Relaxed surfaces of SrNiO2 (Cmcm)

Miller indices refer to the conventional cell with roughly a = 3.5 Å, b = 16.4 Å, c = 3.9 Å. A slab's termination, or an adsorbate's site, needn't be the most stable one. Unless it was free, the lattice is the bulk crystal's, which may come from another functional.

A (111) slab (10 Ni, 20 O and 10 Sr atoms), relaxed in r2SCAN+U:
40
Lattice="5.2445 0 0 1.2844 8.1449 0 0 0 27.3185" pbc="T T F"
O 4.507 7.587 7.813
Ni 3.293 1.202 8.169
O 3.123 3.037 8.349
Sr 0.571 3.073 8.302
Sr 3.254 5.662 8.638
O 5.773 5.341 8.794
Ni 5.911 7.185 8.905
O 4.904 0.894 8.973
O 2.016 7.164 10.263
Ni 0.701 0.858 10.522
O 0.639 2.712 10.82
Sr 3.279 2.557 10.872
O 3.299 4.981 11.251
Sr 5.919 5.209 11.293
Ni 3.305 6.823 11.553
O 1.99 0.524 11.86
O 4.621 6.771 12.898
Ni 3.342 0.466 13.167
Sr 0.715 2.105 13.43
O 3.343 2.317 13.458
O 0.725 4.562 13.86
Sr 3.352 4.774 13.888
Ni 5.97 6.413 14.151
O 4.69 0.108 14.42
O 2.077 6.355 15.458
Ni 0.762 0.056 15.765
Sr 3.392 1.67 16.025
O 0.768 1.898 16.067
Sr 0.788 4.322 16.447
O 3.428 4.168 16.498
Ni 3.366 6.022 16.797
O 3.335 7.86 17.056
O 4.408 5.985 18.346
Ni 4.685 7.839 18.414
O 3.538 1.538 18.525
Sr 0.813 1.217 18.68
O 0.944 3.842 18.969
Sr 3.496 3.806 19.017
Ni 6.018 5.677 19.149
O 6.088 7.437 19.505

A (101) slab (16 Ni, 32 O and 16 Sr atoms), relaxed in r2SCAN+U:
64
Lattice="5.2445 0 0 0 16.0775 0 0 0 24.5759" pbc="T T F"
Sr 0.522 2.805 7.765
O 3.066 2.789 7.808
O 0.444 5.25 7.808
Sr 3.144 5.234 7.765
O 0.633 8.89 7.789
O 3.255 15.226 7.789
Ni 3.263 0.92 7.91
Ni 0.641 7.119 7.91
O 4.902 0.776 8.718
O 2.28 7.262 8.718
Ni 2.046 9.128 8.921
Sr 4.642 10.719 8.907
Sr 2.02 13.397 8.907
Ni 4.668 14.989 8.921
O 1.925 10.959 9.108
O 4.547 13.157 9.108
Ni 0.691 0.975 10.262
O 0.609 2.869 10.25
O 3.231 5.17 10.25
Ni 3.314 7.063 10.262
O 3.378 8.912 10.28
O 0.756 15.204 10.28
Sr 3.25 2.669 10.407
Sr 0.628 5.369 10.407
O 1.966 0.859 11.643
O 4.589 7.18 11.643
Ni 4.664 9.049 11.611
Sr 2.049 10.708 11.565
O 4.67 10.913 11.623
O 2.048 13.203 11.623
Sr 4.671 13.408 11.565
Ni 2.041 15.068 11.611
O 0.763 8.898 12.933
O 3.385 15.218 12.933
Ni 3.31 1.01 12.965
Sr 0.68 2.669 13.011
O 3.304 2.874 12.953
O 0.681 5.165 12.953
Sr 3.303 5.37 13.011
Ni 0.688 7.029 12.965
Sr 4.723 10.708 14.169
Sr 2.101 13.408 14.169
O 4.596 0.874 14.296
O 1.973 7.165 14.296
Ni 2.038 9.014 14.314
O 2.12 10.907 14.326
O 4.742 13.209 14.326
Ni 4.66 15.102 14.314
O 0.804 2.92 15.468
O 3.426 5.118 15.468
Ni 0.683 1.089 15.654
Sr 3.331 2.681 15.669
Sr 0.709 5.358 15.669
Ni 3.306 6.95 15.654
O 3.072 8.815 15.858
O 0.45 15.301 15.858
Ni 4.71 8.959 16.666
Ni 2.088 15.158 16.666
O 2.096 0.852 16.787
O 4.719 7.187 16.787
Sr 2.207 10.843 16.811
O 4.908 10.828 16.768
O 2.286 13.288 16.768
Sr 4.83 13.273 16.811
